Relaxed structures: Mg3Ru on amorphous HfO2

The learned potential PET-MAD made the oxide and the electrode by melting and quenching. DFT then relaxed the atoms toward forces of 0.1 eV/Å.

A periodic stack of oxide and electrode (Hf42Mg44O84Ru14), relaxed in r2SCAN:
184
Lattice="10.5 0 0 0 10.5 0 0 0 25.6396" pbc="T T T"
Hf 3.836 5.853 0.225
Hf 5.262 0.21 0.301
O 8.695 2.982 0.425
O 6.787 9.256 0.805
O 0.956 2.247 0.936
Hf 6.763 7.16 1.006
O 10.493 7.774 1.036
O 8.771 0.548 1.369
O 0.371 4.747 1.522
O 3.307 4.425 1.649
O 5.351 5.911 1.649
O 1.718 10.076 1.571
O 2.958 6.997 1.729
O 4.476 9.624 1.818
Hf 10.232 9.649 1.851
O 5.881 1.294 1.989
O 8.396 6.593 2.221
Hf 1.804 3.437 2.408
Hf 10.344 6.363 2.548
Hf 8.999 2.163 2.671
Hf 2.948 8.825 2.712
O 6.375 7.853 2.922
Hf 6.643 9.867 2.89
O 8.743 9.057 3.163
Hf 4.005 5.678 3.292
O 10.325 0.546 3.448
O 2.858 1.958 3.35
O 0.889 7.975 3.408
Hf 4.873 1.987 3.571
O 0.224 2.99 3.678
O 8.134 3.562 3.719
O 5.173 3.995 3.723
O 7.772 0.976 3.821
O 2.122 4.94 3.934
O 5.141 0.064 4.228
Hf 7.901 7.311 4.224
O 3.797 7.545 4.202
O 9.541 5.867 4.364
O 2.281 9.914 4.422
Hf 1.278 1.265 4.738
O 7.132 9.2 4.956
Hf 8.934 10.343 5.072
O 6.477 6.323 5.237
Hf 9.383 3.892 5.28
Hf 1.094 8.51 5.343
O 4.083 5.326 5.52
O 5.463 2.187 5.582
O 9.493 8.29 5.59
Hf 6.005 4.335 5.683
O 9.921 1.927 5.787
O 2.316 2.578 5.928
O 0.452 10.303 6.013
Hf 5.942 0.06 6.125
Hf 2.244 4.543 6.086
Hf 4.369 7.265 6.252
O 7.827 3.954 6.555
O 0.326 4.686 6.57
O 2.29 7.476 6.55
O 7.871 0.25 6.793
O 5.126 8.94 6.857
Mg 3.997 2.325 7.04
Mg 10.417 0.857 7.618
Mg 9.147 8.094 7.559
Ru 4.477 4.911 7.841
Mg 7.162 3.348 8.434
Mg 10.125 4.988 8.406
Mg 1.6 7.525 8.522
Mg 6.798 6.348 8.679
Mg 7.882 0.163 8.872
Mg 4.955 1.301 9.337
Ru 10.22 9.398 9.579
Mg 2.657 3.316 9.721
Ru 9.66 7.051 9.863
Mg 2.082 0.235 10.096
Ru 5.207 4.278 10.073
Mg 9.967 1.887 10.326
Mg 4.345 6.715 10.444
Mg 7.849 8.538 11.054
Mg 6.828 2.227 11.194
Mg 7.702 5.331 11.161
Mg 0.087 4.825 11.486
Mg 1.365 7.691 11.451
Mg 5.139 9.791 11.472
Ru 3.967 1.91 11.805
Mg 10.246 10.027 12.13
Ru 1.456 2.233 12.176
Mg 2.957 4.541 12.371
Ru 9.532 7.178 12.731
Mg 5.648 4.139 13.041
Mg 2.786 10.254 13.056
Mg 9.053 2.431 13.193
Mg 6.707 7.044 13.543
Mg 3.541 7.271 13.498
Mg 5.928 1.07 13.825
Ru 1.009 6.077 13.774
Ru 0.858 3.684 14.077
Mg 8.78 5.181 14.216
Ru 0.964 8.593 14.187
Mg 3.25 2.2 14.432
Mg 0.576 0.858 14.569
Mg 8.752 8.981 14.652
Mg 5.295 8.877 15.345
Ru 4.995 6.266 15.603
Ru 2.817 9.963 15.723
Mg 2.662 4.782 15.79
Mg 6.248 3.784 15.887
Ru 2.776 7.464 16.014
Mg 0.045 6.843 16.097
Mg 9.792 3.466 16.34
Ru 0.187 9.543 16.491
Mg 8.601 0.652 16.821
Mg 4.725 0.879 16.751
Mg 1.671 1.609 17.06
Mg 7.3 6.264 17.072
Mg 4.697 7.649 18.019
Mg 2.092 9.247 18.186
Mg 9.018 8.501 18.27
Mg 1.929 6.366 18.441
O 5.325 1.54 18.557
O 8.253 0.041 18.872
Hf 4.133 3.139 18.867
O 7.926 6.985 19.139
O 0.258 5.255 19.187
O 5.756 9.01 19.175
O 2.883 4.803 19.464
Hf 10.151 0.239 19.635
Hf 1.201 3.517 19.643
O 5.223 6.492 19.581
Hf 6.416 0.306 19.711
O 10.224 2.195 20.07
O 1.644 10.178 20.134
O 2.907 2.217 20.152
Hf 9.272 5.956 20.317
O 5.271 3.997 20.368
O 9.893 8.641 20.38
Hf 6.424 7.71 20.604
O 7.25 1.669 21.046
O 8.564 4.21 20.956
Hf 4.021 5.696 20.967
Hf 1.427 8.277 21.089
O 4.973 0.499 21.275
Hf 3.034 0.591 21.422
O 7.112 9.546 21.436
Hf 6.748 3.509 21.571
O 1.001 3.62 21.728
O 2.315 6.555 21.658
O 9.771 0.419 21.765
O 8.013 7.064 21.827
O 10.351 6.222 21.985
O 3.055 9.125 21.988
O 5.025 7.235 22.088
Hf 9.803 2.462 22.152
Hf 9.008 9.014 22.378
O 3.467 4.467 22.576
O 0.52 8.73 22.841
Hf 6.472 0.666 22.866
O 5.481 2.549 23.004
Hf 1.455 5.229 22.974
O 7.007 4.788 23.109
O 2.57 1.375 23.187
O 8.025 2.338 23.303
O 9.753 4.144 23.517
Hf 8.736 5.989 23.562
Hf 4.01 8.254 23.641
O 8.06 10.21 23.723
Hf 3.708 2.982 23.949
O 5.146 9.951 23.956
O 9.081 7.867 24.132
O 0.045 1.836 24.199
O 2.611 6.768 24.331
O 2.016 3.973 24.648
O 0.217 5.958 24.624
O 2.435 9.299 24.719
Hf 6.922 3.681 24.8
Hf 0.675 7.998 24.768
Hf 8.812 0.996 25.05
O 6.658 1.454 25.074
O 4.97 4.143 25.124
O 5.129 7.281 25.112
Hf 1.731 0.648 25.231
Hf 0.065 3.776 25.367
O 7.692 5.566 25.362
O 10.4 10.028 25.366
O 3.629 1.446 25.535

A periodic stack of oxide and electrode (Hf42Mg44O84Ru14), relaxed in r2SCAN:
184
Lattice="10.5 0 0 0 10.5 0 0 0 26.1853" pbc="T T T"
Hf 7.899 0.739 0.196
O 9.605 2.232 0.216
O 9.551 8.145 0.178
Hf 5.354 3.596 0.34
O 4.291 1.78 0.563
Hf 2.648 7.814 0.793
O 3.975 9.46 0.845
O 7.04 2.493 0.883
O 1.194 6.11 0.881
O 1.701 1.305 1.087
O 9.416 0.042 1.451
O 3.7 4.121 1.468
Hf 5.753 8.81 1.484
O 7.127 7.248 1.601
O 4.283 7.081 1.786
O 6.71 0.091 1.934
Hf 10.375 1.845 2.059
O 6.035 4.538 2.098
O 1.477 8.704 2.081
Hf 3.081 2.304 2.204
O 9.455 3.814 2.248
Hf 10.035 8.723 2.152
Hf 0.342 5.253 2.575
O 9.508 6.736 2.662
O 1.343 3.275 2.881
Hf 7.499 3.34 2.889
Hf 4.337 5.458 2.961
O 8.719 1.659 3.469
O 2.345 5.792 3.475
O 3.345 0.842 3.616
Hf 7.562 6.971 3.611
O 6.098 8.715 3.579
O 0.519 0.663 3.687
O 8.613 8.96 3.689
Hf 7.192 0.094 3.896
O 6.25 2.046 3.975
O 3.768 3.405 4.058
O 7.806 4.961 4.067
O 5.521 6.448 4.282
O 0.591 8.447 4.436
O 0.318 5.245 4.714
Hf 1.954 10.173 4.75
Hf 1.957 3.921 4.923
O 3.128 8.366 5.001
Hf 4.569 1.665 5.193
Hf 9.878 1.477 5.319
Hf 1.667 6.87 5.3
Hf 5.052 8.269 5.409
O 5.748 10.396 5.397
O 8.266 7.103 5.529
O 8.379 0.046 5.71
O 1.148 2.395 5.707
Hf 9.547 8.679 5.831
O 8.897 3.064 5.916
O 3.208 0.403 6.146
Hf 8.479 4.957 6.075
O 2.761 5.3 6.169
O 0.428 10.342 6.252
O 4.668 2.917 6.725
O 0.395 7.314 6.719
O 4.903 6.977 6.844
O 6.833 4.82 7.036
Hf 4.769 4.972 7.239
Mg 6.891 10.474 7.179
Mg 3.585 10.283 7.973
Mg 0.064 0.173 8.322
Mg 10.264 6.333 8.357
Mg 5.097 2.39 8.779
Mg 5.032 7.587 8.758
Mg 10.002 3.209 9.063
Mg 7.423 4.91 9.052
Mg 8.147 8.644 9.068
Mg 2.267 4.404 9.297
Ru 5.68 10.178 9.448
Ru 4.812 4.965 9.831
Mg 0.738 8.588 10.184
Mg 7.749 1.185 10.285
Mg 2.354 1.391 10.454
Ru 10.299 1.082 10.792
Mg 3.615 9.212 10.885
Ru 5.165 1.24 11.229
Mg 6.624 6.719 11.181
Ru 6.285 3.601 11.273
Mg 2.547 6.32 11.318
Ru 8.663 3.496 11.388
Ru 0.715 3.636 11.441
Mg 9.763 6.041 11.368
Mg 3.604 3.404 11.942
Mg 8.925 9.205 11.912
Mg 6.004 9.561 12.521
Mg 1.203 10.108 12.473
Ru 3.612 0.604 13.017
Ru 1.571 2.22 13.212
Mg 9.402 1.467 13.334
Mg 5.195 5.359 13.331
Mg 6.286 2.102 13.605
Mg 9.791 4.286 13.757
Mg 3.4 8.304 13.755
Mg 0.239 7.733 14.061
Mg 2.082 4.977 14.199
Mg 7.918 6.639 14.285
Mg 8.012 9.63 14.774
Mg 3.585 2.539 15.059
Mg 1.684 0.112 15.293
Ru 0.602 2.557 15.43
Mg 4.881 10.33 15.411
Mg 5.434 7.145 16.018
Ru 9.478 0.844 16.181
Ru 6.981 1.449 16.316
Mg 6.278 4.191 16.341
Mg 10.44 5.91 16.309
Ru 10.118 9.008 16.477
Mg 8.979 3.467 16.69
Mg 2.12 8.048 16.765
Ru 7.877 6.227 17.086
Mg 7.438 9.193 17.521
Mg 1.774 3.584 17.582
Mg 4.724 1.885 17.739
Mg 0.731 0.522 18.172
Mg 9.699 7.578 18.607
Hf 7.622 1.527 18.713
O 9.193 2.954 18.748
Mg 6.031 6.68 19.032
O 1.471 2.426 19.146
O 6.846 10.145 19.24
Hf 8.228 4.813 19.265
O 4.194 2.398 19.574
O 6.863 3.306 19.676
O 4.998 5.242 20.049
O 4.894 7.919 20.104
O 0.839 0.388 20.268
O 2.19 5.585 20.347
Hf 10.378 2.591 20.436
O 7.555 6.384 20.436
O 10.002 4.594 20.496
O 10.104 7.532 20.585
Hf 2.731 1.575 20.685
Hf 5.49 9.794 20.658
O 3.574 10.315 20.815
Hf 5.284 3.487 20.985
O 8.864 1.486 21.132
Hf 3.803 6.497 21.091
Hf 0.575 9.242 21.33
O 6.072 1.175 21.415
Hf 0.646 5.954 21.482
O 2.035 7.802 21.712
O 1.259 2.654 21.977
Hf 8.082 7.425 22.033
O 3.824 2.462 22.148
O 6.557 9.003 22.224
O 9.351 9.13 22.369
O 4.195 4.941 22.474
Hf 7.544 1.608 22.608
O 6.766 3.462 22.585
O 9.255 5.868 22.683
O 4.313 7.512 22.953
O 1.594 5.228 23.14
O 6.72 6.177 23.111
O 1.165 9.832 23.143
Hf 2.7 3.519 23.442
O 9.049 2.899 23.656
Hf 8.011 4.696 23.745
Hf 2.599 8.38 23.696
O 0.664 7.417 23.953
Hf 4.933 5.929 24.183
O 8.106 8.12 24.182
Hf 6.061 9.236 24.196
O 4.108 9.857 24.295
O 6.882 0.672 24.372
Hf 9.998 9.01 24.38
O 2.155 1.65 24.454
Hf 0.072 2.096 24.702
O 9.473 0.358 24.809
O 4.146 4.09 24.892
O 1.079 3.807 25.053
Hf 0.751 5.753 25.09
O 2.955 6.813 25.12
O 9.184 5.59 25.324
O 6.579 4.967 25.37
O 5.73 7.503 25.356
O 1.811 9.228 25.572
Hf 3.022 0.412 25.77
Hf 7.81 7.054 25.898
O 7.012 9.353 26.097

A periodic stack of oxide and electrode (Hf42Mg44O84Ru14), relaxed in r2SCAN:
184
Lattice="10.5 0 0 0 10.5 0 0 0 26.5194" pbc="T T T"
Hf 8.821 7.227 0.006
Hf 2.803 10.266 0.026
Hf 1.252 4.692 0.231
O 1.183 1.038 0.256
O 8.06 3.108 0.605
Hf 6.268 9.654 0.626
O 10.207 6.069 0.958
O 7.64 5.796 1.089
O 5.191 2.864 1.248
O 0.043 3.459 1.25
O 2.251 6.233 1.192
O 9.931 8.767 1.195
O 2.899 3.737 1.333
O 4.779 6.213 1.256
O 7.561 8.182 1.322
O 4.245 0.341 1.492
Hf 0.044 1.518 1.81
Hf 6.918 1.916 1.758
Hf 1.138 7.871 1.816
O 2.1 9.652 1.924
Hf 8.888 4.531 2.029
O 7.593 0.034 2.111
O 5.337 8.593 2.157
Hf 6.417 6.732 2.42
Hf 3.774 2.23 2.67
O 1.626 1.907 2.833
Hf 3.376 5.591 2.904
Hf 8.894 9.093 2.884
O 8.608 2.51 3.005
Hf 3.845 9.421 3.119
O 2.714 7.702 3.344
O 10.174 0.214 3.35
O 5.687 1.55 3.406
O 7.207 4.955 3.469
O 9.897 5.026 3.641
O 0.067 7.926 3.568
O 4.264 3.883 3.705
O 7.84 7.604 3.806
O 4.969 6.35 3.96
O 3.431 0.668 4.116
O 1.952 5.382 4.267
Hf 1.344 0.893 4.659
O 5.122 9.321 4.823
Hf 8.421 2.29 5.035
Hf 5.738 4.572 4.974
Hf 8.694 6.116 5.06
Hf 1.366 7.555 5.216
Hf 5.578 0.803 5.295
O 2.24 2.669 5.319
Hf 0.629 4.153 5.341
O 10.367 2.051 5.426
O 7.609 0.423 5.508
O 6.492 2.796 5.491
O 1.381 9.661 5.612
O 8.905 4.122 5.754
O 0.109 6.122 5.867
O 6.679 6.153 5.91
O 3.151 7.4 6.15
Hf 5.116 7.731 6.087
O 4.488 4.564 6.616
O 4.343 1.466 6.709
Mg 7.939 9.355 6.867
Hf 3.196 3.131 7.032
O 1.435 4.173 7.176
Ru 9.937 7.321 7.493
Mg 0.562 9.607 7.618
Mg 7.345 6.612 7.714
Mg 2.894 7.814 8.107
Mg 4.477 0.346 8.339
Mg 4.789 5.401 8.491
Ru 5.62 8.439 8.517
Mg 1.369 5.03 8.922
Ru 8.569 8.224 9.365
Mg 7.469 0.214 9.48
Mg 9.131 5.377 9.481
Ru 0.665 7.512 9.731
Mg 6.562 3.173 10.001
Mg 3.38 3.13 10.43
Mg 6.573 6.685 10.533
Mg 2.771 9.48 10.504
Mg 9.971 2.545 10.588
Mg 3.152 6.44 10.743
Mg 10.137 9.819 10.725
Mg 5.277 0.728 11.479
Ru 0.321 5.15 11.536
Ru 9.315 7.158 11.591
Ru 7.404 9.121 11.642
Ru 5.057 8.438 12.058
Ru 8.363 0.785 12.287
Ru 5.357 3.612 12.344
Mg 7.983 4.647 12.332
Ru 4.99 5.916 12.546
Mg 1.401 7.785 12.513
Mg 0.983 0.514 13.071
Mg 2.54 4.681 13.071
Ru 3.35 9.686 13.201
Mg 10.168 3.12 13.326
Ru 6.963 2.316 13.567
Mg 7.094 7.097 13.599
Mg 9.289 8.996 13.591
Mg 3.836 1.911 13.768
Mg 6.18 10.146 13.935
Mg 10.153 6.044 14.13
Mg 3.969 7.437 14.508
Mg 5.152 4.448 14.924
Mg 8.903 1.019 15.055
Mg 8.171 3.977 15.403
Mg 1.256 8.447 15.502
Mg 1.143 2.137 15.715
Mg 3.409 10.467 15.731
Mg 6.024 1.819 16.134
Mg 2.375 5.159 16.262
Ru 3.532 2.642 16.504
Mg 8.823 8.985 16.836
Mg 7.317 6.383 17.116
Mg 0.215 6.693 17.998
Mg 3.472 8.311 18.028
Mg 4.918 4.062 18.071
Mg 1.002 10.335 18.102
Mg 3.975 0.877 18.427
Mg 1.832 3.282 18.404
O 4.406 4.386 19.949
O 0.706 6.979 19.93
O 3.863 7.804 19.884
O 0.649 10.356 20.102
O 1.017 3.128 20.209
O 6.485 6.295 20.246
O 8.844 8.554 20.604
O 6.547 2.846 20.832
Hf 0.811 5.131 20.794
O 6.058 9.938 20.841
Hf 4.43 6.193 20.893
Hf 0.259 8.545 21.118
Hf 3.925 9.471 21.145
Hf 0.375 1.496 21.188
Hf 7.391 4.705 21.24
O 9.334 5.008 21.165
Hf 7.117 8.049 21.21
O 3.41 1.2 21.321
O 8.958 1.507 21.254
Hf 4.548 3.027 21.534
O 2.671 5.556 21.714
Hf 7.049 1.033 21.78
O 2.153 8.917 22.05
O 5.11 7.747 22.174
O 5.446 4.876 22.361
O 7.62 6.434 22.578
O 0.7 4.274 22.726
O 0.222 6.987 22.686
O 5.426 1.735 22.806
O 10.235 9.646 22.92
O 1.21 1.593 23.023
O 7.276 9.179 22.953
O 7.868 3.987 23.211
O 4.339 9.925 23.228
O 3.434 3.281 23.262
Hf 3.287 1.126 23.456
Hf 9.614 5.306 23.504
O 7.797 1.062 23.664
Hf 2.317 5.01 23.708
Hf 5.598 8.636 24.024
Hf 6.526 5.32 24.125
Hf 1.26 8.368 24.053
O 2.83 7.061 24.151
Hf 8.768 9.797 24.277
O 1.975 10.3 24.596
O 9.658 3.279 24.795
Hf 0.513 1.816 24.91
O 5.421 6.799 24.892
O 0.7 5.592 24.961
O 8.297 5.916 25.034
O 9.927 8.267 25.091
Hf 7.811 2.448 25.153
O 6.005 3.671 25.195
O 1.853 3.245 25.378
O 3.803 1.384 25.47
O 7.223 8.909 25.458
O 9.351 0.8 25.577
O 3.416 5.07 25.556
O 4.577 9.022 25.938
Hf 4.16 3.247 26.104
Hf 3.713 6.989 26.144
O 2.043 8.309 26.282
O 6.676 1.025 26.414

A periodic stack of oxide and electrode (Hf42Mg44O84Ru14), relaxed in r2SCAN:
184
Lattice="10.5 0 0 0 10.5 0 0 0 26.702" pbc="T T T"
Hf 3.257 7.15 0.152
Hf 7.197 7.223 0.293
O 1.261 1.509 0.45
O 8.991 6.115 0.717
O 7.102 10.302 0.78
O 9.019 2.968 0.871
O 1.423 6.652 1.049
O 2.977 9.099 1.018
O 5.243 7.803 1.062
O 4.961 2.928 1.219
O 3.985 5.49 1.209
Hf 7.129 1.903 1.308
O 6.608 5.44 1.367
O 0.485 9.576 1.505
Hf 4.943 9.851 1.51
Hf 8.966 9.554 1.764
O 3.261 1.098 1.993
Hf 8.613 4.665 2.016
O 7.631 8.027 2.209
O 8.567 0.801 2.638
O 5.752 0.961 2.738
O 7.361 3.208 2.77
O 10.443 4.451 2.828
Hf 1.65 5.736 2.799
Hf 2.018 10.143 2.773
O 2.401 3.731 2.923
Hf 5.243 5.935 2.868
Hf 4.117 2.712 3.082
O 3.364 6.643 3.393
O 4.16 9.585 3.423
O 0.954 1.104 3.641
O 7.769 5.584 3.76
O 9.402 9.016 3.759
O 5.272 4.239 3.926
Hf 0.639 2.979 4.072
O 0.673 6.667 4.208
Hf 7.647 7.714 4.226
O 5.644 7.334 4.309
O 1.892 9.018 4.49
Hf 8.685 0.56 4.661
Hf 5.408 0.289 4.753
O 9.238 2.669 4.776
Hf 7.336 3.672 4.832
O 7.126 9.665 4.752
O 4.028 1.789 4.858
Hf 3.704 8.045 4.927
O 6.914 1.682 5.226
Hf 0.149 8.248 5.375
O 1.74 3.751 5.504
O 8.758 7.362 5.825
O 9.975 10.236 5.983
O 4.478 9.556 6.079
O 3.068 6.802 6.286
Mg 3.14 2.557 6.504
O 7.56 4.673 6.537
Hf 1.729 5.27 6.888
O 0.438 7.18 7.112
Mg 0.505 0.59 7.424
O 10.322 4.611 7.381
Hf 8.971 6.01 7.364
Mg 3.639 9.893 7.901
Mg 6.074 4.547 8.02
Mg 4.031 6.704 8.118
Ru 3.145 4.139 8.697
Mg 1.088 8.198 8.785
Ru 2.313 1.723 8.881
Mg 0.328 3.516 8.98
Mg 4.957 2.013 9.324
Mg 6.78 7.136 9.375
Ru 3.471 8.193 10.2
Mg 1.799 5.834 10.399
Ru 3.181 0.067 10.463
Mg 5.737 9.642 10.481
Mg 0.422 0.777 10.657
Mg 9.351 6.048 10.759
Mg 8.742 9.219 10.966
Mg 2.84 3.195 11.312
Mg 5.818 4.112 11.747
Mg 1.281 8.487 11.816
Mg 8.001 1.697 11.988
Mg 4.874 1.213 12.331
Mg 3.679 6.387 12.349
Mg 0.116 3.252 12.498
Mg 6.491 7.299 12.474
Ru 4.106 9.13 12.717
Ru 9.878 0.015 13.078
Mg 2.066 0.69 13.066
Ru 1.136 5.682 13.23
Mg 8.248 4.876 13.496
Mg 9.469 7.731 13.476
Ru 3.983 3.365 13.744
Mg 6.953 9.986 13.784
Ru 6.377 2.676 14.085
Ru 5.539 5.347 14.227
Ru 4.704 7.808 14.576
Mg 1.896 8.146 14.597
Mg 9.046 2.012 14.758
Ru 3.082 5.642 14.816
Mg 4.306 0.395 15.025
Mg 1.643 3.357 15.104
Ru 7.298 7.099 15.059
Mg 10.19 5.903 15.591
Mg 0.941 0.417 15.869
Mg 8.847 9.309 15.893
Mg 7.363 4.396 16.147
Ru 6.157 8.969 16.236
Mg 4.466 3.447 16.357
Mg 6.674 1.161 16.466
Mg 5.335 6.405 16.938
Mg 3.676 8.772 17.142
Mg 2.38 5.595 17.39
Mg 0.686 8.439 17.664
Mg 0.026 2.781 17.964
Mg 2.793 1.428 18.682
Mg 6.608 9.324 18.666
Mg 6.077 4.162 19.027
O 9.252 1.667 19.107
O 0.214 8.816 19.568
Hf 10.489 0.274 19.929
O 7.923 4.245 19.968
O 5.982 2.531 20.302
Hf 3.736 6.123 20.268
Hf 8.026 2.377 20.536
O 5.689 5.651 20.46
O 1.607 5.893 20.49
O 3.597 0.874 20.557
O 3.654 8.069 20.595
O 6.225 9.564 20.586
O 3.293 4.07 20.732
Hf 0.062 7.189 20.807
O 8.455 7.58 20.84
O 8.792 0.053 21.123
Hf 1.233 3.991 21.235
Hf 7.576 5.71 21.349
Hf 4.352 9.692 21.385
Hf 4.423 2.591 21.556
O 9.726 5.457 21.595
O 9.928 2.773 21.687
O 0.741 0.447 21.846
Hf 7.515 8.97 21.997
O 0.743 7.903 22.408
O 7.54 1.766 22.474
O 2.47 2.774 22.689
O 6.842 7.066 22.724
Hf 9.51 1.103 22.892
O 4.358 0.974 23.02
O 7.7 4.499 23.025
O 5.57 9.104 23.049
O 2.935 9.458 23.001
O 5.214 3.601 23.1
O 3.666 6.412 23.051
Hf 2.164 0.863 23.207
O 1.151 4.754 23.154
Hf 9.64 4.775 23.642
O 8.6 9.799 23.599
Hf 2.184 7.676 23.713
Hf 6.824 2.823 24.046
Hf 5.439 7.043 24.168
Hf 2.897 4.446 24.33
O 9.513 6.619 24.297
O 0.472 0.953 24.42
O 9.072 2.667 24.375
Hf 4.731 10.209 24.621
O 6.531 0.796 24.735
O 3.89 8.256 25.107
O 2.769 0.459 25.213
O 1.923 6.189 25.233
O 1.032 8.458 25.346
O 4.266 3.186 25.422
O 4.256 5.712 25.397
O 6.446 8.542 25.418
O 6.64 5.947 25.505
Hf 7.883 9.978 25.461
O 1.854 3.261 25.59
O 10.215 4.624 25.662
Hf 10.428 6.664 26.026
Hf 10.335 2.649 26.05
O 6.861 3.082 26.149
Hf 0.906 10.228 26.247
O 9.457 0.448 26.403
O 4.749 0.477 26.588
Hf 5.41 4.496 26.569
O 8.893 8.421 26.556
Hf 3.24 1.949 26.677

A periodic stack of oxide and electrode (Hf42Mg44O84Ru14), relaxed in r2SCAN:
184
Lattice="10.5 0 0 0 10.5 0 0 0 26.7077" pbc="T T T"
Hf 4.897 10.021 0.115
Hf 6.351 3.883 0.18
Hf 1.555 1.208 0.292
O 8.173 5.058 0.31
Hf 7.962 0.873 0.551
Hf 0.248 8.445 0.618
O 9.835 1.987 0.895
O 9.182 9.728 1.284
O 1.418 9.967 1.323
O 6.7 2.303 1.549
O 7.368 7.321 1.48
O 1.797 7.551 1.602
O 10.227 4.602 1.725
O 2.571 5.085 1.715
O 6.638 10.164 1.676
O 4.212 9.477 1.953
O 6.248 4.75 2.051
O 9.852 7.141 2.056
O 1.677 2.081 2.198
Hf 8.277 5.494 2.303
Hf 1.087 5.951 2.726
Hf 10.201 2.788 2.774
Hf 8.329 8.593 2.76
Hf 2.55 8.977 2.956
O 4.465 1.526 3.114
O 8.365 3.72 3.313
Hf 6.045 3.132 3.371
Hf 5.553 10.339 3.485
O 9.665 1.179 3.721
Hf 2.665 2.155 3.904
O 1.31 3.871 3.92
O 7.845 6.621 3.917
O 1.914 0.056 4.023
O 1.783 7.374 4.069
O 7.191 9.37 4.236
O 4.216 3.616 4.407
O 9.766 8.899 4.378
O 6.615 1.52 4.544
O 10.287 5.715 4.537
O 4.254 9.166 4.54
Hf 0.173 0.293 5.155
O 6.706 4.212 5.23
Hf 8.434 5.492 5.456
O 1.306 1.97 5.573
Hf 0.534 7.484 5.721
Hf 0.841 4.061 5.926
O 9.279 3.58 5.96
Hf 7.603 2.381 6.128
Hf 8.173 9.071 6.082
Hf 4.692 4.376 6.219
O 8.802 0.672 6.3
O 4.79 6.333 6.298
O 8.841 7.209 6.387
O 2.309 7.961 6.538
Hf 4.314 8.242 6.478
O 2.751 4.131 6.742
O 6.342 8.797 6.725
O 0.098 9.326 6.689
O 0.486 5.779 6.94
O 5.73 2.764 7.165
Mg 1.579 8.858 8.178
Mg 4.921 1.197 8.342
Mg 9.23 0.565 8.386
Mg 6.816 3.633 8.806
Mg 2.641 4.209 8.814
Mg 0.098 6.07 8.836
Mg 6.392 9.06 8.75
Mg 1.989 1.118 9.239
Ru 3.785 9.408 9.396
Mg 4.412 6.847 9.767
Mg 9.935 3.225 10.229
Mg 9.541 8.635 10.216
Ru 1.725 7.375 10.546
Mg 7.562 5.915 10.617
Mg 7.667 1.357 10.685
Ru 10.317 0.638 10.903
Ru 1.819 9.642 11.164
Mg 4.445 0.317 11.506
Mg 5.506 3.351 11.53
Mg 2.774 5.198 11.781
Mg 10.194 5.993 11.778
Mg 1.838 1.902 12.123
Ru 3.876 8.15 12.134
Mg 6.572 8.775 12.161
Ru 8.216 3.888 12.525
Mg 5.499 6.082 12.801
Ru 9.599 1.941 12.86
Mg 9.914 9.648 13.069
Mg 7.094 1.221 13.53
Mg 1.73 7.324 13.517
Ru 2.39 10.075 13.588
Mg 0.608 4.019 13.76
Mg 8.238 6.245 14.094
Ru 5.022 10.178 14.074
Mg 6.098 3.857 14.438
Ru 4.358 7.894 14.521
Ru 0.822 1.199 14.643
Mg 3.526 1.917 14.587
Mg 3.4 4.946 15.127
Mg 8.772 3.625 15.38
Mg 6.979 8.729 15.445
Ru 5.752 6.283 15.565
Mg 0.749 9.015 15.658
Mg 9.006 0.697 15.831
Ru 2.798 7.197 16.278
Mg 5.93 1.147 16.352
Mg 3.478 9.876 16.363
Mg 1.154 3.102 16.517
Mg 0.119 6.195 16.46
Ru 7.821 6.498 16.926
Mg 6.017 4.33 17.546
Mg 0.834 0.538 17.675
Mg 5.078 7.349 17.907
Mg 8.953 8.687 17.899
Mg 2.515 5.14 18.228
Mg 3.501 1.975 18.419
Mg 9.172 4.305 18.366
Mg 1.812 8.101 18.413
O 7.203 4.476 19.153
Hf 7.63 6.618 19.685
O 5.687 7.209 19.866
O 8.645 8.482 19.953
O 9.458 3.592 20.311
O 1.622 8.368 20.364
O 7.245 1.435 20.51
O 3.435 1.497 20.451
Hf 2.017 10.371 20.613
Hf 7.431 3.46 20.848
O 9.909 6.26 20.811
O 10.389 10.235 20.753
O 6.415 9.546 21.035
Hf 0.489 4.555 21.101
O 3.916 9.656 21.069
Hf 8.369 10.385 21.172
O 2.828 4.862 21.342
Hf 10.324 8.146 21.271
O 5.419 2.995 21.395
Hf 5.382 0.776 21.467
O 7.269 5.548 21.546
Hf 5.022 8.12 21.569
Hf 3.43 3.002 21.851
O 1.294 2.731 21.987
O 1.769 0.029 22.646
O 8.655 8.932 22.598
O 9.267 1.095 22.706
O 7.963 3.51 22.812
O 5.066 6.128 23.01
O 6.845 0.608 23.067
O 4.197 1.382 23.109
O 0.906 5.479 23.097
O 3.242 7.768 23.095
Hf 2.919 5.69 23.196
O 0.537 8.107 23.175
Hf 0.514 1.513 23.387
O 5.52 8.909 23.371
Hf 6.966 5.222 23.498
O 3.329 3.722 23.836
O 7.152 7.242 24.138
Hf 7.399 9.327 24.085
Hf 7.929 2.038 24.172
Hf 2.061 9.159 24.182
O 6.154 3.35 24.527
Hf 10.422 6.654 24.534
O 9.946 2.718 24.605
O 8.781 5.415 24.643
Hf 4.905 7.422 24.715
Hf 4.488 2.24 24.929
O 1.109 0.394 25.114
O 3.305 6.13 25.212
O 8.317 0.212 25.345
O 3.741 9.024 25.463
O 1.196 8.048 25.591
O 5.96 5.747 25.724
O 9.245 7.898 25.805
O 5.93 1.02 25.902
O 0.639 5.477 25.992
O 6.236 8.614 25.975
O 7.974 2.76 26.133
Hf 7.571 6.901 26.235
O 1.424 3.135 26.337
Hf 9.86 3.847 26.282
O 3.455 1.033 26.421
O 4.341 3.611 26.528
Hf 2.624 4.753 26.552
